Relaxed structures: Fm-3m Th(100) on Cmcm Ta3N5(001)

8 cells of Th(100) on 5 of Ta3N5(001), with [010] along [010]; the film is strained by +2.0% and −3.6% in the plane and +1.8% along its normal. The learned potential PET-MAD placed the film on the substrate, for up to three pairs of terminations. DFT then relaxed up to 6 Å on each side of the interface, with the rest of the substrate held and the rest of the film rigid, and the same atoms of each slab alone.

The interface (N125Ta75Th40), relaxed in r2SCAN+rVV10:
240
Lattice="0 10.2404 0 -9.6851 5.1202 0 0 0 50.4" pbc="T T F"
N -1.94 2.02 7.287
N -7.751 7.14 7.287
N -3.877 7.14 7.287
N -0.003 7.14 7.287
N -5.814 12.26 7.287
Ta -0.003 1.461 7.553
Ta -5.814 6.581 7.553
Ta -1.94 6.581 7.553
Ta -7.751 11.702 7.553
Ta -3.877 11.702 7.553
N -5.813 4.817 8.01
N -1.939 4.817 8.01
N -7.75 9.937 8.01
N -3.876 9.937 8.01
N -0.002 9.937 8.01
Ta -5.812 3.241 9.113
Ta -1.938 3.241 9.113
Ta -7.749 8.361 9.113
Ta -3.875 8.361 9.113
Ta -0.001 8.361 9.113
N -3.875 2.507 9.223
N -0.001 2.507 9.223
N -5.812 7.627 9.223
N -1.938 7.627 9.223
N -7.749 12.748 9.223
N -5.809 4.658 10.621
N -1.935 4.658 10.621
N -7.747 9.778 10.621
N -3.873 9.778 10.621
N -9.684 14.898 10.621
N -1.938 1.987 11.024
N -7.749 7.107 11.024
N -3.875 7.107 11.024
N -0.001 7.107 11.024
N -5.812 12.227 11.024
Ta -9.683 6.501 11.222
Ta -5.809 6.501 11.222
Ta -1.935 6.501 11.222
Ta -7.745 11.621 11.222
Ta -3.872 11.621 11.222
Ta -5.811 3.752 12.435
Ta -1.937 3.752 12.435
Ta -7.748 8.872 12.435
Ta -3.874 8.872 12.435
Ta 0 8.872 12.435
N -3.874 3.158 12.575
N 0 3.158 12.575
N -5.811 8.278 12.575
N -1.937 8.278 12.575
N -7.748 13.398 12.575
N 0 0.482 13.042
N -5.811 5.602 13.042
N -1.937 5.602 13.042
N -7.748 10.722 13.042
N -3.874 10.722 13.042
Ta 0 2.016 14.386
N -1.937 2.694 14.386
Ta -5.811 7.137 14.386
Ta -1.937 7.136 14.386
N -7.748 7.814 14.386
N -3.874 7.814 14.386
N 0 7.814 14.386
Ta -7.748 12.257 14.386
Ta -3.874 12.257 14.386
N -5.811 12.934 14.386
N 0 0.482 15.73
N -5.811 5.602 15.73
N -1.937 5.602 15.73
N -7.748 10.722 15.73
N -3.874 10.722 15.73
N -3.874 3.158 16.198
N 0 3.158 16.198
N -5.811 8.278 16.198
N -1.937 8.278 16.198
N -7.748 13.398 16.198
Ta -5.811 3.752 16.337
Ta -1.937 3.752 16.337
Ta -7.748 8.872 16.337
Ta -3.874 8.872 16.337
Ta 0 8.872 16.337
Ta 0 1.369 17.571
Ta -5.811 6.489 17.571
Ta -1.937 6.489 17.571
Ta -7.748 11.609 17.571
Ta -3.874 11.609 17.571
N -1.937 1.963 17.711
N -7.748 7.083 17.711
N -3.874 7.083 17.711
N 0 7.083 17.711
N -5.811 12.203 17.711
N -5.811 4.639 18.178
N -1.937 4.639 18.178
N -7.748 9.759 18.178
N -3.874 9.759 18.178
N 0 9.759 18.178
N -3.874 2.426 19.522
N 0 2.426 19.522
Ta -5.811 3.104 19.522
Ta -1.937 3.104 19.522
N -5.811 7.547 19.522
N -1.937 7.547 19.522
Ta -7.748 8.224 19.522
Ta -3.874 8.224 19.522
Ta 0 8.224 19.522
N -7.748 12.667 19.522
N -5.811 4.639 20.866
N -1.937 4.639 20.866
N -7.748 9.759 20.866
N -3.874 9.759 20.866
N 0 9.759 20.866
N -1.937 1.963 21.334
N -7.748 7.083 21.334
N -3.874 7.083 21.334
N 0 7.083 21.334
N -5.811 12.203 21.334
Ta 0 1.369 21.473
Ta -5.811 6.489 21.473
Ta -1.937 6.489 21.473
Ta -7.748 11.609 21.473
Ta -3.874 11.609 21.473
Ta -5.811 3.752 22.707
Ta -1.937 3.752 22.707
Ta -7.748 8.872 22.707
Ta -3.874 8.872 22.707
Ta 0 8.872 22.707
N -3.874 3.158 22.847
N 0 3.158 22.847
N -5.811 8.278 22.847
N -1.937 8.278 22.847
N -7.748 13.398 22.847
N 0 0.482 23.314
N -5.811 5.602 23.314
N -1.937 5.602 23.314
N -7.748 10.722 23.314
N -3.874 10.722 23.314
Ta 0 2.016 24.658
N -1.937 2.694 24.658
Ta -5.811 7.137 24.658
Ta -1.937 7.136 24.658
N -7.748 7.814 24.658
N -3.874 7.814 24.658
N 0 7.814 24.658
Ta -7.748 12.257 24.658
Ta -3.874 12.257 24.658
N -5.811 12.934 24.658
N 0 0.482 26.002
N -5.811 5.602 26.002
N -1.937 5.602 26.002
N -7.748 10.722 26.002
N -3.874 10.722 26.002
N -3.874 3.158 26.47
N 0 3.158 26.47
N -5.811 8.278 26.47
N -1.937 8.278 26.47
N -7.748 13.398 26.47
Ta -5.811 3.752 26.609
Ta -1.937 3.752 26.609
Ta -7.748 8.872 26.609
Ta -3.874 8.872 26.609
Ta 0 8.872 26.609
Ta -9.678 6.52 27.763
Ta -5.81 6.489 27.818
Ta -1.941 6.519 27.763
Ta -7.737 11.604 27.802
Ta -3.882 11.603 27.802
N -1.958 1.87 27.88
N -7.745 7.004 27.89
N -3.876 7.001 27.89
N -9.662 12.111 27.877
N -5.809 12.182 27.93
N -1.935 4.666 28.605
N -7.742 9.755 28.625
N -3.879 9.753 28.626
N 0 9.786 28.603
N -5.811 4.68 28.693
N -0.023 2.516 29.691
Ta -1.926 2.99 29.698
N -5.81 7.616 29.74
N -1.911 7.635 29.692
Ta -0.009 8.111 29.697
Ta -7.749 8.017 29.811
Ta -3.873 8.017 29.808
Ta -5.81 13.247 29.78
N -3.877 2.475 29.926
N -7.744 12.71 29.919
Ta -0.042 0.557 30.47
Ta -1.896 5.677 30.472
Ta -7.75 10.632 30.556
Ta -3.872 10.634 30.556
Ta -5.811 5.637 30.688
N -7.796 6.058 30.897
N -3.823 6.058 30.899
N -9.651 11.203 31.043
N -1.968 11.205 31.039
N -5.811 11.046 31.065
N -1.829 3.89 31.582
N -0.101 9.011 31.579
N -5.813 3.791 31.745
N -7.842 8.919 31.763
N -3.781 8.919 31.759
Th -3.639 2.864 32.486
Th -7.981 13.099 32.481
Th -0.294 4.747 33.041
Th -5.808 9.703 33.037
Th -1.652 9.855 33.029
Th -8.018 6.959 33.169
Th -3.604 6.958 33.17
Th -5.814 4.801 33.989
Th -0.935 2.174 35.933
Th -0.996 7.296 35.936
Th -5.83 12.444 35.939
Th -3.243 4.641 36.004
Th -8.399 4.676 35.993
Th -3.383 9.955 36.042
Th -5.796 7.364 36.056
Th -8.233 9.929 36.053
Th -3.387 2.172 38.504
Th -5.808 4.732 38.504
Th -0.966 4.732 38.504
Th -8.23 7.293 38.504
Th -3.387 7.293 38.504
Th -5.808 9.853 38.504
Th -0.966 9.853 38.504
Th -8.23 12.413 38.504
Th -0.967 2.18 40.927
Th -8.23 4.74 40.927
Th -3.388 4.74 40.927
Th -5.809 7.3 40.927
Th -0.967 7.3 40.927
Th -8.23 9.86 40.927
Th -3.388 9.86 40.927
Th -5.809 12.42 40.927
Th -3.396 2.189 43.285
Th -5.817 4.749 43.285
Th -0.974 4.749 43.285
Th -8.238 7.309 43.285
Th -3.396 7.309 43.285
Th -5.817 9.869 43.285
Th -0.974 9.869 43.285
Th -8.238 12.429 43.285

The strained slab of Fm-3m Th(100) alone (Th40), relaxed in r2SCAN+rVV10:
40
Lattice="0 10.2404 0 -9.6851 5.1202 0 0 0 23.04" pbc="T T F"
Th -3.391 2.189 6.452
Th -5.812 4.749 6.452
Th -0.969 4.749 6.452
Th -8.233 7.309 6.452
Th -3.391 7.309 6.452
Th -5.812 9.869 6.452
Th -0.969 9.869 6.452
Th -8.233 12.429 6.452
Th -0.969 2.188 8.97
Th -8.233 4.748 8.97
Th -3.39 4.748 8.97
Th -5.811 7.308 8.97
Th -0.969 7.308 8.97
Th -8.233 9.868 8.97
Th -3.39 9.868 8.97
Th -5.811 12.428 8.97
Th -3.39 2.183 11.514
Th -5.811 4.743 11.514
Th -0.968 4.743 11.514
Th -8.232 7.303 11.514
Th -3.39 7.303 11.514
Th -5.811 9.863 11.514
Th -0.968 9.863 11.514
Th -8.232 12.423 11.514
Th -0.969 2.19 13.936
Th -8.233 4.75 13.936
Th -3.39 4.75 13.936
Th -5.812 7.311 13.936
Th -0.969 7.311 13.936
Th -8.233 9.871 13.936
Th -3.39 9.871 13.936
Th -5.812 12.431 13.936
Th -3.398 2.199 16.294
Th -5.819 4.759 16.294
Th -0.977 4.759 16.294
Th -8.241 7.319 16.294
Th -3.398 7.319 16.294
Th -5.819 9.88 16.294
Th -0.977 9.88 16.294
Th -8.241 12.44 16.294
